Relaxed structures: Cmce Ba2PdF6(100) on I-42d ZnSnSb2(100)

2 cells of Ba2PdF6(100) on 1 of ZnSnSb2(100), with [001] along [010]; the film is strained by +2.7% and +2.4% in the plane and −2.7% along its normal. The learned potential PET-MAD placed the film on the substrate, for up to three pairs of terminations. DFT then relaxed up to 6 Å on each side of the interface, with the rest of the substrate held and the rest of the film rigid, and the same atoms of each slab alone.

The interface (24 Ba, 72 F, 12 Pd, 28 Sb, 14 Sn and 14 Zn atoms), relaxed in r2SCAN+rVV10:
164
Lattice="6.2872 0 0 0 12.6159 0 0 0 60.48" pbc="T T F"
Sb 1.197 2.341 6.683
Sb 5.503 4.49 6.724
Sn 3.279 3.416 8.358
Sn 0.525 6.521 8.428
Zn 0.417 0.639 8.515
Zn 2.335 8.564 8.808
Sb 1.504 11.023 9.598
Sb 4.748 1.572 9.933
Sb 4.619 7.722 9.851
Sb 1.657 4.729 10.269
Sn 6.218 9.465 11.426
Zn 6.251 3.111 11.47
Sn 3.087 12.535 11.468
Zn 3.195 6.328 11.556
Sb 4.715 4.731 12.887
Sb 1.404 1.577 13.055
Sb 1.74 7.885 13.055
Sb 4.715 11.039 13.223
Zn 0 0 14.627
Sn 3.144 3.154 14.627
Sn 0 6.308 14.627
Zn 3.144 9.462 14.627
Sb 1.572 11.039 16.03
Sb 4.884 1.577 16.198
Sb 4.547 7.885 16.198
Sb 1.572 4.731 16.367
Sn 3.144 0 17.77
Zn 0 3.154 17.77
Zn 3.144 6.308 17.77
Sn 0 9.462 17.77
Sb 4.715 4.731 19.174
Sb 1.404 1.577 19.342
Sb 1.74 7.885 19.342
Sb 4.715 11.039 19.51
Zn 0 0 20.914
Sn 3.144 3.154 20.914
Sn 0 6.308 20.914
Zn 3.144 9.462 20.914
Sb 1.572 11.039 22.318
Sb 4.884 1.577 22.486
Sb 4.547 7.885 22.486
Sb 1.572 4.731 22.654
Zn 3.018 6.403 23.975
Zn 0.055 3.085 24.067
Sn 0.055 9.489 24.123
Sn 3.212 12.515 24.087
Sb 4.705 4.843 25.129
Sb 1.458 1.462 25.612
Sb 1.684 7.804 25.725
Sb 4.77 11.009 25.972
Sn 3.039 3.414 26.854
Sn 5.667 6.697 27.053
Zn 3.727 8.795 27.132
Zn 6.087 0.34 27.32
Sb 0.905 4.573 28.43
Sb 5.103 2.509 28.584
F 3.308 9.18 29.016
F 0.325 12.12 29.036
F 3.284 0.125 29.174
F 5.617 6.94 29.882
Ba 4.657 11.101 30.421
Ba 1.72 1.35 30.61
Ba 1.526 7.973 30.575
Ba 4.888 4.951 31.22
F 2.522 10.12 31.734
F 2.66 3.668 31.785
F 5.756 9.102 31.828
F 3.9 0.573 31.937
F 5.976 2.609 31.948
F 3.577 7.117 31.944
F 0.514 12.04 31.934
F 0.845 5.888 32.085
Pd 4.81 8.036 33.239
Pd 1.646 11.065 33.241
Pd 4.923 1.599 33.296
Pd 1.84 4.68 33.307
F 2.903 3.588 34.569
F 5.948 8.925 34.603
F 2.756 10.081 34.562
F 3.923 0.626 34.694
F 5.903 2.627 34.671
F 3.949 6.95 34.669
F 0.782 12.04 34.721
F 0.953 5.608 34.82
Ba 1.752 1.611 35.944
Ba 4.896 4.765 35.943
Ba 1.752 7.919 35.944
Ba 4.896 11.073 35.943
F 0.182 0.078 37.427
F 3.325 3.146 37.43
F 0.18 3.232 37.425
F 3.323 6.299 37.429
F 0.182 6.386 37.427
F 0.18 9.54 37.425
F 3.325 9.454 37.43
F 3.323 12.607 37.429
Ba 4.896 1.613 38.912
Ba 1.753 4.765 38.913
Ba 4.896 7.921 38.912
Ba 1.753 11.073 38.913
F 2.754 0.623 40.19
F 0.76 2.598 40.178
F 3.891 3.768 40.195
F 5.888 5.748 40.176
F 2.754 6.931 40.19
F 0.76 8.905 40.178
F 3.891 10.076 40.195
F 5.888 12.056 40.176
Pd 1.753 1.615 41.578
Pd 4.897 4.764 41.576
Pd 1.753 7.923 41.578
Pd 4.897 11.072 41.576
F 2.744 0.625 42.974
F 0.748 2.606 42.964
F 3.907 3.782 42.978
F 5.901 5.763 42.958
F 2.744 6.933 42.974
F 0.748 8.914 42.964
F 3.907 10.09 42.978
F 5.901 12.071 42.958
Ba 4.896 1.611 44.24
Ba 1.752 4.765 44.241
Ba 4.896 7.919 44.24
Ba 1.752 11.073 44.241
F 0.18 0.078 45.723
F 3.323 3.145 45.727
F 0.182 3.232 45.725
F 3.325 6.3 45.727
F 0.18 6.386 45.723
F 0.182 9.54 45.725
F 3.323 9.453 45.727
F 3.325 12.608 45.727
Ba 1.753 1.611 47.211
Ba 4.896 4.767 47.21
Ba 1.753 7.919 47.211
Ba 4.896 11.075 47.21
F 3.891 0.614 48.493
F 5.888 2.594 48.474
F 2.754 3.777 48.488
F 0.76 5.752 48.475
F 3.891 6.922 48.493
F 5.888 8.902 48.474
F 2.754 10.085 48.488
F 0.76 12.06 48.475
Pd 4.908 1.598 49.887
Pd 1.751 4.775 49.858
Pd 4.908 7.906 49.887
Pd 1.751 11.083 49.858
F 0.733 5.79 51.193
F 0.733 12.098 51.193
F 3.907 0.575 51.287
F 5.944 2.615 51.269
F 2.727 3.803 51.264
F 3.907 6.883 51.287
F 5.944 8.923 51.269
F 2.727 10.111 51.264
Ba 1.777 1.589 52.57
Ba 4.924 4.742 52.572
Ba 1.777 7.897 52.57
Ba 4.924 11.05 52.572
F 3.572 2.947 53.705
F 3.572 9.255 53.705
F 0.194 0.029 53.757
F 0.194 6.337 53.757

The strained slab of Cmce Ba2PdF6(100) alone (24 Ba, 72 F and 12 Pd atoms), relaxed in r2SCAN+rVV10:
108
Lattice="6.2872 0 0 0 12.6159 0 0 0 38.4" pbc="T T F"
F 3.074 3.456 7.101
F 3.074 9.76 7.101
F 6.07 0.446 7.161
F 6.064 6.758 7.167
Ba 1.649 1.739 8.239
Ba 4.775 4.891 8.249
Ba 1.638 8.056 8.243
Ba 4.78 11.195 8.241
F 0.93 5.607 9.334
F 0.929 11.918 9.336
F 3.787 0.704 9.415
F 5.816 2.744 9.415
F 3.775 7.018 9.419
F 5.807 9.057 9.419
F 2.858 3.666 9.876
F 2.858 9.979 9.874
Pd 4.845 1.68 10.796
Pd 4.838 7.99 10.799
Pd 1.704 4.827 10.963
Pd 1.704 11.137 10.964
F 0.55 5.986 12.083
F 0.55 12.294 12.087
F 3.898 0.663 12.195
F 5.857 2.628 12.196
F 3.897 6.969 12.197
F 5.856 8.934 12.197
F 2.489 4.039 12.591
F 2.49 10.347 12.591
Ba 1.751 1.627 13.524
Ba 4.895 4.782 13.523
Ba 1.751 7.935 13.524
Ba 4.895 11.09 13.523
F 3.322 0.007 15.009
F 0.18 0.095 15.007
F 0.179 3.249 15.006
F 3.324 3.162 15.01
F 3.322 6.315 15.009
F 0.18 6.403 15.007
F 3.324 9.47 15.01
F 0.179 9.557 15.006
Ba 4.895 1.629 16.492
Ba 1.752 4.781 16.494
Ba 4.895 7.937 16.492
Ba 1.752 11.089 16.494
F 2.752 0.639 17.77
F 0.758 2.614 17.758
F 3.89 3.785 17.775
F 5.886 5.764 17.757
F 2.752 6.947 17.77
F 0.758 8.922 17.758
F 3.89 10.093 17.775
F 5.886 12.072 17.757
Pd 1.752 1.632 19.158
Pd 4.896 4.78 19.156
Pd 1.752 7.94 19.158
Pd 4.896 11.088 19.156
F 0.747 2.623 20.544
F 5.899 5.779 20.538
F 0.747 8.931 20.544
F 5.899 12.087 20.538
F 2.743 0.641 20.554
F 3.906 3.798 20.559
F 2.743 6.949 20.554
F 3.906 10.106 20.559
Ba 4.895 1.628 21.821
Ba 1.751 4.781 21.822
Ba 4.895 7.936 21.821
Ba 1.751 11.089 21.822
F 3.324 0.008 23.308
F 0.179 0.095 23.304
F 0.18 3.249 23.305
F 3.322 3.161 23.307
F 3.324 6.316 23.308
F 0.179 6.403 23.304
F 3.322 9.469 23.307
F 0.18 9.557 23.305
Ba 1.752 1.627 24.791
Ba 4.895 4.783 24.79
Ba 1.752 7.935 24.791
Ba 4.895 11.091 24.79
F 3.89 0.631 26.073
F 5.886 2.61 26.055
F 2.752 3.793 26.068
F 0.758 5.768 26.056
F 3.89 6.939 26.073
F 5.886 8.918 26.055
F 2.752 10.101 26.068
F 0.758 12.076 26.056
Pd 1.75 4.791 27.438
Pd 1.75 11.099 27.438
Pd 4.907 1.614 27.468
Pd 4.907 7.922 27.468
F 5.942 2.631 28.849
F 2.726 3.82 28.845
F 0.732 5.806 28.773
F 5.942 8.939 28.849
F 2.726 10.127 28.845
F 0.732 12.114 28.773
F 3.906 0.591 28.867
F 3.906 6.899 28.867
Ba 1.776 1.605 30.15
Ba 1.776 7.913 30.15
Ba 4.923 4.758 30.152
Ba 4.923 11.066 30.152
F 0.193 0.046 31.337
F 3.571 2.963 31.285
F 0.193 6.354 31.337
F 3.571 9.271 31.285
